Relaxed structures from a DFT study of Mg in place of Al at the 180° domain wall on (21-30) in wurtzite AlN

They can include metastable forms and reference structures, such as a clean host or a free molecule. Learned potentials proposed many of the starting structures, and made any amorphous part.

The defect with the wall at one place (Al107MgN108, charge -1), relaxed in r2SCAN+rVV10:
216
Lattice="9.8285 0 0 0 8.3758 0 -0.0001 2.9919 28.0527" pbc="T T T"
N 2.596 0.244 0.379
N 7.51 0.244 0.379
Al 4.52 0.256 0.386
Al 9.434 0.256 0.386
N 0.138 2.027 0.724
Al 2.062 2.013 0.729
N 5.052 2.027 0.725
Al 6.976 2.013 0.729
N 2.593 5.637 1.417
Al 4.521 5.639 1.429
N 7.506 5.636 1.417
Al 9.435 5.639 1.427
N 0.151 7.425 1.744
Al 2.045 7.419 1.739
N 5.065 7.425 1.744
Al 6.959 7.419 1.739
N 2.606 2.641 2.434
Al 4.503 2.639 2.434
N 7.52 2.641 2.434
Al 9.417 2.639 2.432
N 0.149 4.429 2.776
Al 2.047 4.434 2.777
N 5.063 4.429 2.779
Al 6.961 4.434 2.777
N 2.602 8.024 3.465
Al 4.503 8.025 3.477
N 7.516 8.024 3.465
Al 9.418 8.025 3.475
N 0.145 1.442 3.809
Al 2.047 1.441 3.82
N 5.059 1.442 3.812
Al 6.962 1.441 3.82
N 2.603 5.031 4.5
Al 4.504 5.03 4.511
N 7.516 5.03 4.5
Al 9.418 5.03 4.507
N 0.145 6.825 4.843
N 5.059 6.825 4.846
Al 2.048 6.826 4.852
Al 6.963 6.826 4.852
N 2.602 2.039 5.537
Al 4.505 2.039 5.546
N 7.516 2.039 5.536
Al 9.419 2.039 5.543
N 0.145 3.833 5.871
Al 2.048 3.834 5.888
N 5.059 3.833 5.88
Al 6.961 3.834 5.888
N 2.602 7.424 6.571
Al 4.505 7.423 6.583
N 7.516 7.423 6.57
Al 9.419 7.423 6.58
N 0.145 0.841 6.911
Al 2.047 0.842 6.928
N 5.059 0.841 6.917
Al 6.963 0.842 6.928
N 2.605 4.433 7.602
Al 4.505 4.431 7.617
N 7.514 4.433 7.602
Al 9.417 4.432 7.605
N 0.145 6.222 7.943
Al 2.048 6.225 7.962
N 5.059 6.225 7.951
Al 6.962 6.226 7.963
N 2.602 1.441 8.644
N 7.518 1.44 8.642
Al 4.504 1.44 8.657
Al 9.423 1.44 8.652
N 0.144 3.24 8.957
Al 2.044 3.238 8.997
N 5.062 3.234 8.983
Al 6.964 3.235 8.998
N 2.605 6.823 9.675
Al 4.506 6.823 9.692
N 7.516 6.822 9.676
Al 9.419 6.816 9.685
N 0.144 8.6 10.004
Al 2.044 8.616 10.037
N 5.062 8.617 10.022
Al 6.965 8.618 10.036
N 2.614 3.843 10.703
Al 4.507 3.836 10.723
N 7.512 3.834 10.71
Al 9.424 3.823 10.711
N 0.143 5.629 11.06
Al 2.046 5.627 11.072
N 5.066 5.63 11.063
Al 6.969 5.625 11.075
Al 9.424 9.228 11.742
N 2.614 9.205 11.751
Al 4.507 9.216 11.763
N 7.511 9.215 11.75
N 0.183 2.597 11.963
Al 2.039 2.632 12.086
N 5.042 2.635 12.088
Al 6.954 2.641 12.114
N 2.612 6.231 12.783
Al 4.506 6.233 12.797
N 7.513 6.226 12.793
Al 9.425 6.244 12.81
N 0.139 8.046 13.133
Al 2.039 8.019 13.137
N 5.065 8.025 13.145
Al 6.968 8.019 13.14
N 2.592 3.234 13.832
Al 4.511 3.233 13.84
N 7.396 3.233 13.83
Mg 9.452 3.233 13.836
Al 2.038 5.044 14.188
N 5.044 5.043 14.182
Al 6.952 5.013 14.18
N 0.184 5.164 14.205
N 2.611 8.6 14.87
Al 4.499 8.62 14.88
N 7.516 8.609 14.873
Al 9.419 8.618 14.897
Al 2.046 2.014 15.201
N 5.026 2.023 15.216
Al 6.969 2.03 15.18
N 0.164 1.942 15.308
N 2.608 5.644 15.91
N 7.498 5.632 15.901
Al 4.522 5.659 15.891
Al 9.433 5.657 15.887
Al 2.047 7.406 16.232
Al 6.981 7.406 16.231
N 0.126 7.414 16.277
N 5.058 7.426 16.251
Al 0.252 2.631 17.021
N 2.187 2.645 17.025
Al 5.144 2.645 17.004
N 7.066 2.629 17.01
Al 2.705 4.411 17.349
Al 7.612 4.396 17.34
N 4.63 4.423 17.356
N 9.534 4.411 17.358
Al 5.157 8.032 18.046
Al 0.237 8.038 18.054
N 2.167 8.033 18.051
N 7.083 8.027 18.05
Al 2.719 9.814 18.362
N 4.612 9.814 18.385
Al 7.63 9.811 18.357
N 9.522 9.817 18.407
Al 0.256 5.031 19.047
Al 5.176 5.032 19.05
N 2.155 5.037 19.069
N 7.072 5.032 19.067
Al 2.713 6.829 19.395
N 4.612 6.822 19.413
Al 7.63 6.824 19.395
N 9.527 6.821 19.419
Al 0.258 10.419 20.106
N 2.16 10.418 20.109
Al 5.172 10.418 20.096
N 7.072 10.417 20.105
Al 2.713 3.836 20.436
N 4.616 3.837 20.447
Al 7.629 3.834 20.436
N 9.531 3.838 20.451
Al 0.257 7.423 21.132
N 2.159 7.425 21.139
Al 5.171 7.423 21.129
N 7.073 7.423 21.137
Al 2.713 9.219 21.474
N 4.616 9.217 21.484
Al 7.627 9.218 21.471
N 9.53 9.216 21.49
Al 0.256 4.434 22.165
N 2.159 4.434 22.173
Al 5.17 4.432 22.163
N 7.073 4.433 22.172
Al 2.713 6.228 22.509
N 4.616 6.226 22.517
Al 7.627 6.227 22.508
N 9.53 6.227 22.52
Al 0.255 9.816 23.206
N 2.159 9.818 23.211
Al 5.17 9.816 23.202
N 7.073 9.817 23.209
Al 2.714 3.237 23.542
Al 7.628 3.236 23.542
N 4.616 3.236 23.551
N 9.53 3.236 23.553
Al 0.256 6.826 24.236
N 2.159 6.824 24.243
Al 5.17 6.825 24.235
N 7.073 6.824 24.242
Al 2.715 8.617 24.579
N 4.616 8.618 24.588
Al 7.629 8.617 24.578
N 9.53 8.618 24.59
Al 0.256 3.833 25.277
N 2.155 3.837 25.274
Al 5.171 3.832 25.276
N 7.069 3.837 25.274
Al 2.715 5.627 25.621
N 4.612 5.625 25.619
Al 7.629 5.627 25.621
N 9.526 5.625 25.62
Al 0.258 9.223 26.316
N 2.153 9.217 26.31
Al 5.172 9.223 26.315
N 7.067 9.217 26.309
Al 2.697 11.003 26.625
N 4.625 11.006 26.636
Al 7.611 11.003 26.625
N 9.539 11.006 26.636
N 2.166 6.24 27.329
N 7.079 6.239 27.329
Al 0.241 6.253 27.325
Al 5.155 6.253 27.325
Al 2.698 8.01 27.668
N 4.622 8.022 27.675
Al 7.612 8.01 27.668
N 9.536 8.022 27.674

The defect with the wall at one place (Al107MgN108, charge -1), relaxed in r2SCAN+rVV10:
216
Lattice="9.8285 0 0 0 8.3758 0 -0.0001 2.9919 28.0527" pbc="T T T"
N 2.595 0.244 0.379
N 7.509 0.244 0.379
Al 4.519 0.256 0.386
Al 9.433 0.256 0.386
N 0.137 2.027 0.724
Al 2.062 2.013 0.729
N 5.051 2.027 0.724
Al 6.976 2.014 0.729
N 2.592 5.637 1.417
Al 4.52 5.639 1.429
N 7.506 5.636 1.417
Al 9.434 5.639 1.427
N 0.15 7.425 1.744
Al 2.045 7.419 1.739
N 5.064 7.425 1.744
Al 6.959 7.419 1.739
N 2.605 2.641 2.434
Al 4.503 2.639 2.433
N 7.519 2.641 2.434
Al 9.417 2.639 2.432
N 0.149 4.429 2.776
Al 2.047 4.434 2.777
N 5.063 4.429 2.779
Al 6.961 4.434 2.777
N 2.602 8.024 3.466
Al 4.504 8.025 3.477
N 7.516 8.024 3.465
Al 9.418 8.025 3.475
N 0.145 1.442 3.809
Al 2.048 1.441 3.82
N 5.06 1.442 3.812
Al 6.962 1.441 3.82
N 2.603 5.03 4.5
Al 4.504 5.03 4.511
N 7.516 5.03 4.5
Al 9.418 5.03 4.507
N 0.145 6.825 4.843
N 5.06 6.825 4.846
Al 2.049 6.826 4.853
Al 6.963 6.826 4.853
N 2.603 2.039 5.537
Al 4.506 2.039 5.546
N 7.517 2.039 5.537
Al 9.42 2.039 5.543
N 0.146 3.833 5.871
Al 2.049 3.835 5.889
N 5.06 3.833 5.88
Al 6.962 3.834 5.889
N 2.604 7.424 6.571
Al 4.506 7.423 6.583
N 7.517 7.424 6.571
Al 9.421 7.423 6.581
N 0.147 0.841 6.911
Al 2.049 0.843 6.928
N 5.061 0.842 6.917
Al 6.964 0.843 6.928
N 2.606 4.433 7.603
Al 4.507 4.431 7.617
N 7.516 4.433 7.602
Al 9.419 4.432 7.605
N 0.147 6.222 7.944
Al 2.05 6.225 7.963
N 5.061 6.226 7.952
Al 6.964 6.226 7.963
N 2.604 1.441 8.644
N 7.52 1.44 8.642
Al 4.506 1.441 8.656
Al 9.425 1.44 8.652
N 0.146 3.24 8.958
Al 2.046 3.239 8.998
N 5.064 3.235 8.984
Al 6.967 3.236 9
N 2.607 6.823 9.676
Al 4.509 6.823 9.693
N 7.518 6.822 9.677
Al 9.422 6.816 9.687
N 0.147 8.6 10.003
Al 2.047 8.616 10.037
N 5.065 8.617 10.021
Al 6.967 8.618 10.036
N 2.616 3.844 10.704
Al 4.509 3.836 10.723
N 7.515 3.834 10.712
Al 9.426 3.824 10.712
N 0.146 5.63 11.062
Al 2.048 5.628 11.073
N 5.069 5.631 11.065
Al 6.972 5.627 11.076
N 7.514 9.216 11.749
Al 9.426 9.229 11.741
N 2.617 9.205 11.75
Al 4.51 9.216 11.761
N 0.187 2.596 11.963
Al 2.044 2.631 12.089
N 5.045 2.634 12.087
Al 6.958 2.64 12.118
N 2.615 6.233 12.784
Al 4.51 6.233 12.801
N 7.516 6.229 12.795
Al 9.429 6.244 12.815
N 0.144 8.049 13.134
Al 2.043 8.023 13.139
N 5.07 8.027 13.143
Al 6.973 8.024 13.142
N 2.594 3.229 13.834
Al 4.518 3.235 13.834
N 7.395 3.229 13.835
Mg 9.458 3.231 13.833
Al 2.041 5.043 14.18
N 5.043 5.045 14.187
Al 6.956 5.013 14.174
N 0.185 5.165 14.21
N 2.615 8.603 14.871
Al 4.506 8.612 14.878
N 7.519 8.616 14.874
Al 9.428 8.614 14.897
Al 2.04 2.022 15.236
N 5.047 2.024 15.232
Al 6.954 2.04 15.211
N 0.189 1.944 15.335
N 2.618 5.628 15.928
Al 4.504 5.635 15.918
N 7.518 5.623 15.914
Al 9.42 5.638 15.91
Al 2.049 7.408 16.227
N 5.056 7.416 16.245
Al 6.984 7.409 16.224
N 0.125 7.408 16.273
N 7.501 2.639 16.944
Al 9.437 2.641 16.937
N 2.612 2.655 16.948
Al 4.525 2.662 16.929
N 0.132 4.424 17.29
Al 2.057 4.417 17.265
N 5.061 4.432 17.284
Al 6.984 4.414 17.264
Al 0.236 8.042 18.047
N 2.163 8.027 18.046
Al 5.155 8.032 18.038
N 7.076 8.018 18.047
Al 2.699 9.795 18.384
N 4.625 9.801 18.396
Al 7.605 9.789 18.389
N 9.522 9.801 18.424
Al 0.235 5.039 19.08
N 2.163 5.039 19.085
Al 5.155 5.04 19.078
N 7.082 5.036 19.086
Al 2.711 6.821 19.389
N 4.607 6.825 19.411
Al 7.63 6.819 19.392
N 9.523 6.825 19.418
Al 0.254 10.417 20.099
N 2.153 10.42 20.107
Al 5.168 10.417 20.09
N 7.063 10.419 20.11
Al 2.71 3.838 20.429
N 4.609 3.832 20.447
Al 7.626 3.835 20.432
N 9.524 3.832 20.453
Al 0.255 7.427 21.132
N 2.156 7.426 21.136
Al 5.168 7.427 21.128
N 7.07 7.425 21.136
Al 2.71 9.219 21.474
N 4.612 9.219 21.484
Al 7.625 9.218 21.476
N 9.527 9.219 21.492
Al 0.254 4.432 22.167
N 2.156 4.433 22.172
Al 5.168 4.431 22.164
N 7.069 4.432 22.172
Al 2.71 6.228 22.505
N 4.613 6.226 22.514
Al 7.624 6.227 22.506
N 9.527 6.226 22.517
Al 0.253 9.817 23.206
N 2.156 9.818 23.21
Al 5.166 9.816 23.202
N 7.07 9.818 23.21
Al 2.711 3.237 23.542
Al 7.625 3.237 23.542
N 4.613 3.236 23.551
N 9.527 3.237 23.554
Al 0.254 6.826 24.235
N 2.156 6.824 24.241
Al 5.168 6.825 24.233
N 7.07 6.824 24.241
Al 2.712 8.617 24.578
N 4.614 8.618 24.588
Al 7.626 8.617 24.578
N 9.528 8.618 24.59
Al 0.255 3.833 25.277
N 2.153 3.837 25.274
Al 5.169 3.832 25.276
N 7.067 3.837 25.274
Al 2.713 5.627 25.62
N 4.61 5.625 25.619
Al 7.627 5.627 25.62
N 9.525 5.625 25.62
Al 0.257 9.223 26.316
N 2.151 9.217 26.309
Al 5.171 9.223 26.315
N 7.065 9.217 26.309
Al 2.696 11.003 26.625
N 4.624 11.006 26.635
Al 7.61 11.003 26.625
N 9.538 11.006 26.636
N 2.164 6.24 27.328
N 7.078 6.239 27.328
Al 0.24 6.253 27.325
Al 5.154 6.253 27.324
Al 2.697 8.01 27.668
N 4.621 8.022 27.674
Al 7.611 8.01 27.668
N 9.535 8.022 27.674
